Relaxed structures from a DFT study of interstitial H in amorphous Ga-Zn oxide (Ga:Zn = 5:1)

They can include metastable forms and reference structures, such as a clean host or a free molecule. Learned potentials proposed many of the starting structures, and made any amorphous part.

A periodic cell (Ga60HO102Zn12, charge -1), relaxed in r2SCAN:
175
Lattice="12.8299 0 0 0 12.8299 0 0 0 12.8299" pbc="T T T"
O 9.514 8.514 0.033
Ga 5.528 3.696 0.121
O 10.118 4.66 0.119
Ga 1.152 7.585 0.063
O 12.156 6.626 0.298
O 0.127 4.014 0.417
Ga 5.545 6.951 0.387
Ga 11.202 8.21 0.535
O 3.111 3.28 0.605
O 3.883 0.679 0.681
O 0.062 11.639 0.68
Ga 0.284 2.21 0.775
O 4.814 5.268 0.813
O 11.431 1.51 0.958
Ga 8.6 4.074 0.961
O 4.19 8.015 0.96
O 5.548 11.056 1.144
Ga 3.815 11.779 1.071
Ga 7.17 1.292 1.163
Ga 2.99 5.06 1.158
Ga 8.826 11.386 1.224
O 8.827 2.247 1.317
Ga 11.651 5.052 1.274
Ga 8.4 8.283 1.447
O 5.874 2.557 1.497
O 2.796 10.324 1.516
Ga 11.512 12.536 1.474
O 6.874 7.218 1.599
Ga 3.237 1.877 1.818
Zn 0.839 10.014 1.772
O 1.519 7.971 1.937
O 1.418 1.548 2.114
O 7.591 12.586 2.06
O 7.976 9.943 2.154
O 11.293 8.748 2.324
O 10.303 11.456 2.422
O 9.163 6.949 2.535
O 7.963 4.529 2.573
Zn 3.515 8.748 2.605
Zn 10.284 2.163 2.665
O 11.07 3.902 2.688
O 2.264 5.162 2.836
Ga 6.52 11.023 2.811
O 12.152 6.116 2.956
Ga 7.41 6.206 3.148
Ga 1.118 6.629 3.139
Zn 6.409 3.482 3.208
O 12.059 0.437 3.288
O 4.604 12.341 3.399
O 3.742 2.385 3.487
Ga 10.661 7.429 3.456
O 12.826 10.437 3.495
Ga 10.978 10.239 3.645
Ga 0.906 0.999 3.848
O 5.366 9.794 3.754
O 6.596 1.724 3.936
O 5.937 5.152 3.953
O 9.56 1.105 4.199
Zn 2.362 3.706 4.22
O 2.767 9.761 4.224
Ga 4.856 1.132 4.288
Ga 11.41 4.78 4.296
O 4.213 7.357 4.449
Ga 7.857 0.565 4.532
O 0.787 2.681 4.544
O 7.263 11.64 4.517
O 7.287 7.406 4.579
O 10.056 8.907 4.576
Ga 4.145 11.002 4.584
O 1.833 12.461 4.717
Ga 11.068 0.285 4.838
Ga 1.201 10.731 4.777
O 10.492 6.284 4.94
O 1.358 7.105 4.864
Ga 4.688 5.693 5.135
Ga 5.734 8.464 5.052
O 10.96 11.376 5.374
O 10.603 3.513 5.462
Ga 2.71 8.277 5.535
O 0.008 4.832 5.618
Ga 8.571 8.389 5.558
O 3.502 4.388 5.661
H 4.748 1.155 5.833
O 12.317 1.011 6.004
Ga 12.417 2.964 6.002
O 7.072 9.34 6.096
O 1.274 9.614 6.225
O 7.484 0.415 6.442
O 4.39 8.871 6.438
Ga 7.249 11.307 6.384
O 4.104 11.496 6.354
Ga 1.118 5.983 6.568
Ga 10.91 6.732 6.648
Zn 2.66 12.828 6.635
O 2.621 1.841 6.808
Ga 3.955 3.009 6.861
O 5.377 6.117 6.909
O 5.987 3.192 6.982
O 2.572 7.093 7.03
O 9.453 7.778 7.075
Ga 9.963 3.852 7.242
O 12.589 7.232 7.249
O 8.834 10.655 7.166
Ga 10.543 11.215 7.191
O 8.35 5.21 7.425
Ga 7.216 1.858 7.526
Ga 0.222 8.982 7.549
Ga 6.595 4.897 7.608
O 11.653 2.873 7.733
O 1.092 12.102 7.728
Ga 12.575 0.588 7.823
Ga 4.624 10.254 7.803
O 8.894 2.475 7.918
Ga 4.209 7.252 7.908
O 10.735 5.449 7.981
O 11.498 9.864 8.047
O 1.224 4.788 8.097
O 6.388 10.846 8.054
O 10.902 12.728 8.17
Ga 7.798 9.581 8.4
O 3.918 3.564 8.654
Ga 9.054 6.598 8.691
O 7.51 7.803 8.95
O 4.661 8.707 8.954
O 1.275 9.193 9.036
Zn 0.044 3.446 9.095
Ga 1.674 10.967 9.054
O 3.508 11.264 9.057
Zn 9.898 1.32 9.187
O 6.379 1.595 9.232
Ga 2.654 4.809 9.245
O 0.294 1.487 9.346
Zn 12.053 6.277 9.421
O 6.395 4.603 9.478
O 3.552 6.37 9.469
O 10.561 7.512 9.604
Ga 10.615 9.294 9.643
Ga 5.356 3.093 9.68
O 8.928 10.012 9.811
Zn 2.218 7.721 10.038
O 8.78 12.78 10.112
Zn 5.985 8.108 10.239
O 9.006 5.394 10.303
O 3.098 0.933 10.506
O 11.996 4.511 10.545
O 0.74 6.549 10.547
Ga 7.119 0.531 10.596
Ga 1.226 0.647 10.63
Ga 4.026 12.159 10.609
O 1.986 3.872 10.728
O 0.941 11.646 10.658
O 10.012 2.437 10.837
Ga 7.305 5.32 10.947
O 11.116 10.547 10.945
O 5.841 12.073 10.901
Ga 10.265 4.224 11.105
Ga 9.368 11.34 11.153
O 4.767 3.01 11.408
O 6.244 6.676 11.525
Ga 2.932 2.501 11.689
Ga 0.72 4.999 11.656
O 2.288 8.568 11.76
O 5.472 9.225 11.76
Ga 12.671 10.773 11.907
O 1.241 1.644 12.145
O 3.572 11.174 12.07
O 7.461 1.262 12.198
Ga 6.22 10.801 12.26
Zn 9.632 1.402 12.408
O 8.017 10.909 12.376
O 7.27 4.235 12.453
Ga 3.712 9.344 12.539
O 12.741 9.111 12.744
O 1.995 5.92 12.758
O 10.041 12.318 12.822

A periodic cell (Ga60HO102Zn12, charge -1), relaxed in HSE06:
175
Lattice="12.8299 0 0 0 12.8299 0 0 0 12.8299" pbc="T T T"
Ga 5.521 3.694 0.124
O 10.115 4.661 0.124
Ga 1.15 7.58 0.071
O 9.518 8.504 0.057
O 12.155 6.632 0.31
O 0.114 4.011 0.409
Ga 5.547 6.936 0.398
O 3.109 3.267 0.603
Ga 11.206 8.212 0.55
O 3.865 0.664 0.693
O 0.041 11.648 0.666
Ga 0.271 2.208 0.766
O 4.796 5.264 0.805
O 4.218 8.043 0.94
O 11.426 1.506 0.964
Ga 8.594 4.079 0.958
Ga 3.807 11.763 1.048
O 5.539 11.054 1.135
Ga 7.175 1.299 1.163
Ga 2.976 5.043 1.155
Ga 8.816 11.386 1.223
O 8.825 2.257 1.318
Ga 11.651 5.052 1.277
O 5.884 2.564 1.497
Ga 8.395 8.287 1.459
O 2.769 10.341 1.518
Ga 11.498 12.536 1.472
O 6.88 7.205 1.599
Ga 3.214 1.864 1.815
Zn 0.822 10.03 1.759
O 1.531 7.953 1.937
O 7.579 12.584 2.04
O 1.399 1.556 2.11
O 7.959 9.95 2.145
O 11.298 8.747 2.334
O 10.299 11.449 2.416
O 7.976 4.541 2.571
O 9.156 6.967 2.555
Zn 3.479 8.762 2.568
Zn 10.278 2.176 2.669
O 11.082 3.909 2.697
O 2.254 5.144 2.829
Ga 6.506 11.041 2.813
O 12.152 6.119 2.954
Ga 1.119 6.616 3.139
Zn 6.437 3.483 3.211
Ga 7.412 6.209 3.156
O 12.053 0.432 3.291
O 4.635 12.322 3.415
O 3.731 2.35 3.48
Ga 10.661 7.434 3.462
O 12.825 10.439 3.494
Ga 10.979 10.243 3.647
Ga 0.899 0.993 3.842
O 5.381 9.793 3.76
O 6.603 1.724 3.938
O 5.955 5.149 3.963
O 9.56 1.108 4.208
Zn 2.372 3.691 4.226
O 2.78 9.754 4.222
Ga 4.866 1.122 4.28
Ga 11.421 4.79 4.301
O 4.227 7.343 4.463
O 7.269 11.657 4.519
Ga 7.859 0.577 4.556
O 0.8 2.658 4.568
O 7.286 7.404 4.588
O 10.052 8.913 4.572
Ga 4.162 10.986 4.591
O 1.822 12.457 4.712
Ga 11.067 0.285 4.838
Ga 1.214 10.722 4.761
O 10.518 6.296 4.944
O 1.371 7.096 4.857
Ga 5.738 8.464 5.05
Ga 4.708 5.687 5.144
O 10.951 11.381 5.373
O 10.607 3.529 5.467
Ga 2.722 8.264 5.523
O 0.027 4.822 5.604
Ga 8.57 8.393 5.551
O 3.535 4.368 5.652
H 4.771 1.146 5.829
O 12.298 1.013 6.016
Ga 12.411 2.963 6
O 7.079 9.348 6.086
O 1.27 9.605 6.204
O 4.393 8.869 6.43
Ga 7.254 11.307 6.378
O 4.106 11.484 6.354
O 7.482 0.421 6.453
Ga 1.109 5.989 6.567
Zn 2.663 12.821 6.624
Ga 10.904 6.744 6.656
O 2.667 1.827 6.832
Ga 3.976 3.011 6.87
O 5.377 6.107 6.923
O 5.998 3.192 7.001
O 2.575 7.085 7.016
O 9.444 7.779 7.066
Ga 9.97 3.856 7.245
O 12.586 7.241 7.234
O 8.835 10.661 7.163
Ga 10.543 11.214 7.186
O 8.348 5.213 7.447
Ga 7.222 1.86 7.539
Ga 0.225 8.987 7.534
Ga 6.597 4.898 7.626
O 11.654 2.889 7.728
O 1.097 12.096 7.732
Ga 12.578 0.571 7.822
Ga 4.63 10.246 7.798
O 8.899 2.479 7.916
Ga 4.2 7.247 7.902
O 10.73 5.458 7.976
O 11.499 9.864 8.039
O 6.391 10.839 8.042
O 1.224 4.795 8.098
O 10.906 12.719 8.172
Ga 7.804 9.589 8.392
O 3.93 3.576 8.659
Ga 9.05 6.604 8.691
O 4.671 8.697 8.935
O 7.523 7.819 8.953
O 1.274 9.198 9.02
Zn 0.044 3.443 9.093
Ga 1.679 10.967 9.057
O 3.511 11.254 9.062
Zn 9.898 1.321 9.19
O 6.389 1.608 9.244
Ga 2.653 4.807 9.239
O 0.294 1.478 9.337
Zn 12.031 6.275 9.439
O 6.398 4.607 9.494
O 3.529 6.376 9.458
O 10.552 7.524 9.589
Ga 10.612 9.303 9.631
Ga 5.359 3.1 9.688
O 8.935 10.028 9.798
Zn 2.19 7.715 10.037
O 8.779 12.788 10.129
Zn 5.994 8.107 10.232
O 9.006 5.402 10.317
O 3.089 0.924 10.519
O 11.989 4.508 10.545
Ga 7.119 0.538 10.605
Ga 1.22 0.646 10.627
O 0.718 6.55 10.562
Ga 4.025 12.155 10.607
O 1.986 3.877 10.726
O 0.933 11.647 10.654
O 10.016 2.442 10.843
O 11.112 10.54 10.945
O 5.834 12.093 10.916
Ga 7.307 5.329 10.958
Ga 10.262 4.226 11.112
Ga 9.367 11.341 11.153
O 4.761 3.011 11.411
O 6.245 6.682 11.534
Ga 2.924 2.502 11.684
Ga 0.715 4.996 11.654
O 5.475 9.253 11.72
O 2.288 8.55 11.764
Ga 12.663 10.773 11.903
O 1.23 1.649 12.137
O 3.562 11.16 12.058
O 7.461 1.272 12.201
Ga 6.223 10.809 12.259
Zn 9.626 1.401 12.408
O 8.018 10.908 12.371
O 7.26 4.246 12.461
Ga 3.729 9.332 12.495
O 1.981 5.91 12.766
O 12.744 9.117 12.756
O 10.032 12.316 12.824

A periodic cell (Ga60HO102Zn12, charge -1), relaxed in r2SCAN:
175
Lattice="12.8299 0 0 0 12.8299 0 0 0 12.8299" pbc="T T T"
Ga 1.181 7.556 0.086
Ga 5.452 3.624 0.177
O 10.079 4.676 0.15
O 3.753 0.82 0.285
O 12.168 6.644 0.284
O 0.106 4.024 0.395
Ga 5.523 6.891 0.403
Ga 11.231 8.233 0.516
O 3.182 3.218 0.713
O 0.093 11.658 0.702
Ga 0.292 2.24 0.785
O 4.811 5.224 0.864
Ga 3.671 11.846 0.907
O 11.436 1.522 0.966
Ga 8.546 4.082 0.986
O 4.197 7.963 0.973
Ga 7.214 1.268 1.107
O 5.525 11.287 1.131
Ga 2.973 4.99 1.175
Ga 8.884 11.396 1.178
O 8.841 2.255 1.309
Ga 11.646 5.072 1.259
O 2.8 10.174 1.305
Ga 8.422 8.232 1.395
O 5.89 2.456 1.524
Ga 11.556 12.566 1.498
O 6.895 7.187 1.559
Zn 0.876 10.002 1.757
Ga 3.276 1.623 1.897
O 1.506 7.951 1.947
O 8.027 9.924 2.078
O 7.659 12.602 2.059
O 1.392 1.738 2.203
O 11.264 8.774 2.307
O 10.325 11.496 2.418
O 9.158 6.917 2.525
O 7.891 4.485 2.608
Zn 3.505 8.787 2.591
O 3.294 12.535 2.581
Zn 10.267 2.19 2.678
O 11.118 3.9 2.697
Ga 6.647 11.008 2.737
O 2.237 5.16 2.853
O 12.127 6.153 2.95
Ga 7.368 6.196 3.137
Zn 6.26 3.431 3.25
Ga 1.107 6.632 3.158
O 12.053 0.514 3.328
Ga 10.64 7.45 3.442
O 3.833 2.38 3.502
O 0 10.459 3.47
O 5.289 10.045 3.619
Ga 10.978 10.252 3.629
Ga 0.916 1.044 3.877
O 5.872 5.184 3.914
Zn 2.443 3.688 4.147
Ga 4.011 11.532 4.068
O 9.504 1.147 4.218
O 6.426 1.773 4.24
O 2.813 9.974 4.201
Ga 11.389 4.825 4.289
O 4.201 7.5 4.398
Ga 4.695 1.03 4.52
O 7.204 7.484 4.501
O 7.347 11.655 4.476
Ga 7.788 0.612 4.554
O 10.024 8.93 4.552
Ga 11.015 0.315 4.846
Ga 1.193 10.76 4.762
O 1.071 2.56 4.903
O 10.472 6.32 4.945
O 1.385 7.187 4.854
O 1.708 12.517 4.895
Ga 5.654 8.693 4.952
Ga 4.691 5.827 5.098
O 10.961 11.392 5.364
O 10.612 3.558 5.469
O 0.047 4.848 5.518
Ga 2.725 8.4 5.538
Ga 8.519 8.39 5.51
O 3.524 4.476 5.639
Ga 12.419 3.02 6.029
O 7.042 9.413 5.984
O 12.202 1.059 6.052
O 1.302 9.675 6.24
O 3.924 1.467 6.255
O 4.377 8.95 6.439
Ga 7.281 11.283 6.356
O 7.392 0.388 6.479
Ga 1.14 5.998 6.521
Zn 2.597 0.048 6.64
O 4.19 11.593 6.585
Ga 10.88 6.793 6.652
H 4.802 12.329 6.734
Ga 4.222 3.184 6.76
O 6.13 3.289 6.938
O 5.388 6.133 6.895
O 2.578 7.136 7.005
O 9.402 7.817 7.056
O 12.595 7.242 7.191
O 8.842 10.627 7.161
Ga 10.547 11.193 7.175
Ga 9.973 3.893 7.255
Ga 7.24 1.875 7.532
O 8.388 5.254 7.467
Ga 0.254 8.965 7.538
Ga 6.639 4.97 7.638
O 11.639 2.945 7.749
Ga 12.505 0.596 7.837
O 1.167 12.237 7.802
O 8.92 2.478 7.896
Ga 4.191 7.185 7.921
Ga 4.66 10.169 7.898
O 1.254 4.708 7.989
O 10.75 5.501 7.984
O 11.53 9.865 8.034
O 6.42 10.791 8.075
O 10.88 12.684 8.206
Ga 7.843 9.587 8.446
O 3.868 3.428 8.561
Ga 9.062 6.628 8.734
O 7.521 7.819 8.986
O 4.665 8.611 8.984
O 1.272 9.187 9.041
Zn 0.013 3.486 9.135
Ga 1.676 10.963 9.08
O 3.508 11.155 9.105
Zn 9.884 1.335 9.199
O 6.373 1.616 9.209
Ga 2.612 4.705 9.236
O 0.258 1.527 9.317
O 3.543 6.255 9.427
Zn 12.04 6.268 9.438
O 6.341 4.598 9.476
O 10.577 7.535 9.606
Ga 5.297 3.077 9.678
Ga 10.67 9.318 9.657
O 8.979 10.02 9.823
Zn 2.245 7.661 10.016
O 8.767 12.776 10.064
O 8.966 5.399 10.329
Zn 6.004 8.124 10.3
O 3.064 0.908 10.386
O 0.795 6.446 10.453
Ga 7.117 0.539 10.567
Ga 1.199 0.687 10.592
O 11.963 4.527 10.572
O 0.902 11.677 10.637
Ga 4.017 12.165 10.572
O 1.978 3.763 10.716
O 10.011 2.452 10.838
O 5.829 12.097 10.874
Ga 7.256 5.278 10.971
O 11.138 10.563 10.959
Ga 10.239 4.242 11.136
Ga 9.38 11.369 11.138
O 4.76 2.976 11.408
O 6.217 6.656 11.534
Ga 0.781 4.935 11.629
O 2.311 8.477 11.733
O 5.476 9.266 11.801
Ga 3.045 2.212 11.892
Ga 12.688 10.801 11.925
O 3.523 11.151 11.982
O 7.513 1.258 12.159
O 1.204 1.589 12.164
Ga 6.196 10.863 12.279
Zn 9.689 1.424 12.422
O 8.01 10.956 12.356
O 7.212 4.202 12.481
Ga 3.683 9.315 12.56
O 12.776 9.125 12.738
O 2.002 5.877 12.764
O 9.539 8.503 12.827
O 10.078 12.325 12.79

A periodic cell (Ga60HO102Zn12, charge -1), relaxed in HSE06:
175
Lattice="12.8299 0 0 0 12.8299 0 0 0 12.8299" pbc="T T T"
Ga 1.168 7.521 0.027
O 9.547 8.48 0.01
Ga 5.452 3.613 0.193
O 10.061 4.677 0.164
O 12.161 6.624 0.298
O 3.852 0.76 0.373
O 0.092 4.009 0.374
Ga 5.52 6.861 0.411
Ga 11.236 8.214 0.524
O 3.201 3.156 0.732
O 0.086 11.64 0.682
Ga 0.326 2.237 0.773
O 4.779 5.205 0.85
O 11.477 1.505 0.942
Ga 8.538 4.073 0.997
O 4.226 7.964 0.969
Ga 3.709 11.779 0.953
Ga 7.232 1.27 1.117
Ga 2.943 4.936 1.145
O 5.551 11.243 1.144
Ga 8.892 11.394 1.176
O 8.861 2.25 1.311
Ga 11.638 5.05 1.259
O 2.798 10.138 1.309
Ga 8.421 8.23 1.397
O 5.929 2.472 1.542
O 6.907 7.164 1.545
Ga 11.563 12.557 1.478
Zn 0.863 9.968 1.731
O 1.507 7.906 1.906
Ga 3.275 1.568 1.959
O 7.664 12.591 2.041
O 8.041 9.923 2.084
O 1.394 1.708 2.208
O 11.274 8.769 2.309
O 10.34 11.493 2.403
O 9.15 6.937 2.542
O 7.912 4.493 2.62
Zn 3.458 8.725 2.578
O 3.297 12.492 2.603
Zn 10.297 2.169 2.675
O 11.121 3.892 2.704
O 2.21 5.125 2.819
Ga 6.677 11.014 2.753
O 12.111 6.149 2.939
Ga 7.377 6.205 3.14
Ga 1.092 6.604 3.129
O 12.027 0.551 3.332
Zn 6.299 3.438 3.275
Ga 10.643 7.451 3.442
O 0.005 10.466 3.449
O 3.834 2.349 3.529
O 5.317 10.076 3.642
Ga 10.986 10.256 3.621
Ga 0.891 1.057 3.893
O 5.895 5.196 3.921
Ga 4.039 11.517 4.083
O 9.506 1.163 4.243
Zn 2.458 3.69 4.153
O 2.826 9.971 4.196
O 6.431 1.786 4.275
Ga 11.38 4.822 4.289
O 4.217 7.504 4.39
O 7.201 7.501 4.496
O 10.035 8.938 4.547
O 7.356 11.697 4.489
Ga 7.8 0.646 4.607
Ga 4.711 1.024 4.555
Ga 1.203 10.764 4.731
O 1.409 7.192 4.808
Ga 11.019 0.338 4.867
O 1.094 2.557 4.922
O 10.469 6.319 4.938
Ga 5.661 8.707 4.944
O 1.68 12.523 4.89
Ga 4.714 5.84 5.1
O 0.067 4.857 5.446
O 10.96 11.41 5.356
O 10.641 3.566 5.505
Ga 2.733 8.417 5.515
Ga 8.518 8.408 5.492
O 3.572 4.467 5.619
Ga 12.464 3.059 6.049
O 7.053 9.437 5.963
O 12.204 1.084 6.067
O 1.289 9.687 6.208
O 3.943 1.469 6.278
O 4.387 8.967 6.416
Ga 7.286 11.298 6.355
O 7.407 0.411 6.511
Ga 1.119 6.044 6.462
Zn 2.588 0.054 6.617
Ga 10.851 6.805 6.645
O 4.176 11.602 6.605
Ga 4.244 3.186 6.757
H 4.782 12.337 6.758
O 5.376 6.134 6.907
O 6.143 3.298 6.969
O 2.574 7.172 6.967
O 9.377 7.825 7.036
O 12.57 7.277 7.122
O 8.841 10.644 7.16
Ga 10.543 11.205 7.162
Ga 10.025 3.888 7.283
O 8.37 5.273 7.51
Ga 0.239 8.983 7.502
Ga 7.262 1.899 7.564
Ga 6.628 4.984 7.665
Ga 12.498 0.608 7.848
O 11.72 2.976 7.775
O 1.176 12.267 7.819
O 8.947 2.496 7.916
O 1.248 4.768 7.879
Ga 4.166 7.198 7.903
Ga 4.666 10.163 7.882
O 10.745 5.515 7.969
O 11.524 9.882 8.021
O 6.417 10.798 8.057
O 10.869 12.697 8.185
Ga 7.842 9.608 8.438
O 3.858 3.437 8.553
Ga 9.029 6.649 8.732
O 7.517 7.854 8.99
O 4.679 8.606 8.956
O 1.256 9.203 9.001
Ga 2.575 4.729 9.133
Ga 1.672 10.969 9.067
O 3.506 11.123 9.106
Zn 9.892 1.336 9.224
O 6.379 1.637 9.232
Zn 0.067 3.454 9.225
O 0.195 1.467 9.387
O 3.476 6.278 9.393
O 6.308 4.599 9.498
Zn 11.983 6.282 9.46
O 10.534 7.561 9.572
Ga 10.658 9.337 9.634
Ga 5.27 3.078 9.688
O 8.977 10.05 9.809
Zn 2.185 7.671 10.002
O 8.767 12.79 10.089
O 8.936 5.42 10.346
Zn 5.996 8.123 10.297
O 3.097 0.853 10.428
O 1.746 3.827 10.509
Ga 7.114 0.544 10.582
Ga 1.222 0.669 10.607
O 11.897 4.574 10.567
O 0.679 6.577 10.554
O 0.927 11.658 10.648
Ga 4.038 12.093 10.572
O 9.999 2.47 10.854
O 11.139 10.563 10.947
O 5.844 12.086 10.886
Ga 7.235 5.28 10.982
Ga 10.199 4.26 11.147
Ga 9.384 11.372 11.14
O 4.731 2.964 11.422
O 6.191 6.65 11.535
Ga 0.718 4.971 11.598
O 2.33 8.461 11.729
O 5.476 9.277 11.782
Ga 12.689 10.78 11.911
Ga 3.16 2.024 11.995
O 3.54 11.137 12.012
O 7.495 1.265 12.17
O 1.288 1.582 12.176
Ga 6.216 10.848 12.288
Zn 9.698 1.427 12.424
O 8.026 10.941 12.36
O 7.199 4.206 12.493
Ga 3.694 9.293 12.558
O 1.996 5.832 12.726
O 12.772 9.108 12.727
O 10.078 12.326 12.787

A periodic cell (Ga60HO102Zn12, charge -1), relaxed in r2SCAN:
175
Lattice="12.8299 0 0 0 12.8299 0 0 0 12.8299" pbc="T T T"
O 9.505 8.4 0.042
O 10.112 4.598 0.144
O 12.151 6.504 0.266
O 0.174 3.958 0.398
Ga 5.576 6.912 0.412
O 3.234 3.19 0.517
Ga 11.201 8.092 0.524
Ga 0.326 2.151 0.706
O 4.848 5.214 0.723
O 0.067 11.532 0.669
O 11.482 1.441 0.841
Ga 8.572 4.037 0.97
O 4.229 7.999 0.957
Ga 3.788 11.671 1.02
Ga 3.032 5.024 1.054
Ga 7.199 1.26 1.156
O 5.555 10.966 1.184
Ga 8.852 11.337 1.198
O 8.852 2.211 1.344
Ga 11.67 4.964 1.284
O 5.893 2.526 1.416
O 2.807 10.201 1.431
Ga 11.518 12.477 1.423
Ga 8.438 8.194 1.486
O 4.173 0.433 1.639
O 6.865 7.204 1.662
Zn 0.817 9.874 1.746
O 1.456 7.949 1.784
Ga 3.274 1.951 1.905
O 1.483 1.431 1.995
O 7.59 12.538 2.042
O 8.043 9.882 2.171
O 11.308 8.64 2.313
O 10.323 11.38 2.371
O 7.857 4.477 2.554
O 9.174 6.856 2.581
Zn 3.782 8.873 2.626
Zn 10.315 2.124 2.692
O 11.127 3.837 2.693
O 2.31 5.236 2.71
Ga 6.651 10.962 2.828
O 12.225 6.038 2.946
H 4.448 0 3.105
Zn 6.224 3.479 3.148
Ga 1.15 6.681 3.054
O 11.966 0.463 3.212
Ga 7.394 6.155 3.192
O 12.812 10.42 3.438
O 3.825 2.66 3.491
Ga 10.709 7.307 3.474
Ga 10.972 10.181 3.623
Ga 0.855 0.944 3.696
O 5.371 9.903 3.741
O 5.874 5.166 3.979
Zn 2.308 3.88 4.117
O 4.599 12.647 4.083
O 9.506 1.107 4.205
O 6.474 1.87 4.202
O 2.793 9.879 4.16
O 0.844 2.654 4.265
Ga 11.636 4.64 4.321
O 4.277 7.446 4.488
O 7.297 11.686 4.529
Ga 7.777 0.659 4.58
O 7.314 7.413 4.586
O 10.105 8.823 4.561
Ga 1.188 10.758 4.702
O 1.77 12.496 4.667
Ga 11.047 0.325 4.843
O 1.442 7.169 4.779
Ga 4.722 1.607 4.856
O 10.626 6.132 4.941
Ga 4.175 10.974 4.905
Ga 5.801 8.522 5.04
Ga 4.638 5.722 5.164
O 10.918 11.375 5.313
O 10.96 3.318 5.446
O 0.352 4.727 5.504
Ga 2.739 8.378 5.468
Ga 8.617 8.374 5.571
O 3.292 4.562 5.708
O 12.403 0.903 5.935
Ga 0.18 2.808 6.021
O 7.134 9.371 6.084
O 4.398 9.319 6.193
O 1.279 9.675 6.176
Ga 7.318 11.367 6.395
O 7.524 0.473 6.483
Ga 1.227 6.02 6.496
Zn 2.379 0.157 6.571
O 3.963 11.788 6.555
Ga 3.583 2.885 6.659
Ga 10.885 6.64 6.661
O 1.889 2.083 6.811
O 5.373 6.166 6.895
O 2.647 7.227 6.981
O 12.611 7.213 7.127
O 9.54 7.823 7.071
Ga 10.582 11.233 7.146
O 6.261 3.302 7.189
Ga 10.443 3.602 7.192
O 8.86 10.7 7.201
O 8.392 5.473 7.51
Ga 0.212 8.958 7.455
Ga 7.451 1.964 7.556
Ga 6.695 5.036 7.628
O 12.067 2.71 7.713
Ga 4.605 10.36 7.811
O 1.072 12.183 7.83
Ga 12.54 0.7 7.858
O 9.177 2.477 7.921
O 10.93 5.262 7.884
Ga 4.2 7.146 7.973
O 11.529 9.88 8.004
O 6.391 10.906 8.035
O 1.181 4.956 8.134
O 10.888 12.754 8.12
Ga 7.793 9.646 8.405
O 3.841 3.435 8.476
Ga 9.01 6.709 8.754
O 4.72 8.683 8.781
O 7.488 7.892 8.968
O 1.258 9.154 8.955
Ga 1.65 10.93 9.036
Ga 2.671 4.744 9.146
O 6.541 1.641 9.233
O 3.493 11.138 9.156
Zn 9.951 1.247 9.288
Zn 0.155 3.315 9.288
Zn 12.142 6.164 9.283
Ga 5.418 3.128 9.415
O 6.292 4.762 9.495
O 3.517 6.32 9.492
O 10.625 7.466 9.502
O 0.115 1.35 9.595
Ga 10.653 9.263 9.58
O 8.961 9.969 9.808
Zn 2.141 7.692 9.981
O 8.788 12.723 10.116
Zn 5.956 8.157 10.223
O 9.001 5.449 10.348
O 3.103 0.9 10.437
O 11.979 4.479 10.546
Ga 7.153 0.546 10.595
O 1.899 3.832 10.613
O 0.648 6.615 10.62
Ga 4.057 12.148 10.575
Ga 1.242 0.518 10.693
O 0.988 11.527 10.695
O 9.986 2.442 10.856
O 11.13 10.516 10.897
O 5.851 12.111 10.948
Ga 7.285 5.359 10.952
Ga 10.23 4.237 11.109
Ga 9.383 11.287 11.143
O 4.773 3.023 11.216
Ga 2.948 2.534 11.528
O 6.31 6.779 11.558
Ga 0.656 5.01 11.651
O 2.291 8.563 11.69
O 5.357 9.331 11.656
Ga 12.663 10.681 11.889
O 3.514 11.275 12.081
O 7.508 1.232 12.207
O 1.393 1.574 12.162
Ga 6.229 10.793 12.28
Zn 9.692 1.395 12.434
O 7.276 4.214 12.413
O 8.027 10.831 12.374
Ga 3.665 9.324 12.541
O 2.042 5.866 12.645
O 12.685 8.999 12.645
Ga 5.532 3.625 12.823
Ga 1.128 7.524 12.756
O 10.043 12.272 12.797
